Relaxed surfaces of ZrTe4Cu2Tl2 (C2/m)

Miller indices refer to the conventional cell with roughly a = 15.3 Å, b = 4.0 Å, c = 8.3 Å, beta = 108.2°. A slab's termination, or an adsorbate's site, needn't be the most stable one. Unless it was free, the lattice is the bulk crystal's, which may come from another functional.

A (001) slab (4 Cu, 8 Te, 4 Tl and 2 Zr atoms), relaxed in r2SCAN+rVV10:
18
Lattice="4.1202 0 0 -2.0601 7.6098 0 0 0 29.6845" pbc="T T F"
Tl 0 3.274 7.799
Te 2.06 0.929 9.045
Te 2.06 5.141 9.449
Cu 2.06 2.845 10.831
Zr 0 0.107 10.928
Cu 0 4.677 10.992
Te 0 2.519 12.48
Te 0 6.663 12.724
Tl 2.06 4.406 14.359
Tl 0 0.438 15.326
Te 0 5.791 16.96
Te 2.06 2.325 17.205
Cu 2.06 0.167 18.693
Zr 2.06 4.737 18.756
Cu 0 1.999 18.853
Te 2.06 7.313 20.236
Te 0 3.915 20.639
Tl 2.06 1.57 21.886

A (101) slab (8 Cu, 16 Te, 8 Tl and 4 Zr atoms), relaxed in r2SCAN+rVV10 with the first 19 atoms held:
36
Lattice="4.1202 0 0 0 19.625 0 0 0 30.8355" pbc="T T F"
Zr 2.06 12.651 12.373
Te 0 17.938 13.019
Cu 0 15.327 13.472
Tl 0 4.35 13.59
Te 0 11.043 13.666
Te 2.06 1.608 14.125
Tl 2.06 8.3 14.201
Cu 2.06 16.949 14.318
Te 2.06 14.338 14.772
Zr 0 0 15.418
Te 2.06 5.287 16.064
Cu 2.06 2.676 16.517
Tl 2.06 11.325 16.635
Te 2.06 18.017 16.711
Te 0 8.582 17.17
Tl 0 15.275 17.246
Cu 0 4.298 17.363
Te 0 1.687 17.816
Zr 2.06 6.974 18.463
Tl 0 9.702 7.717
Te 2.06 7.032 7.978
Zr 0 5.764 9.652
Te 2.06 10.95 9.932
Cu 2.06 8.322 10.277
Te 2.06 3.939 10.399
Tl 2.06 16.875 10.766
Te 0 14.229 11.056
Cu 0 10.063 11.249
Te 0 7.474 11.78
Te 0 12.407 19.231
Cu 0 9.561 19.514
Cu 2.06 11.015 19.748
Te 0 5.41 19.792
Tl 2.06 2.781 20.054
Te 2.06 8.712 20.938
Tl 0 11.011 22.175
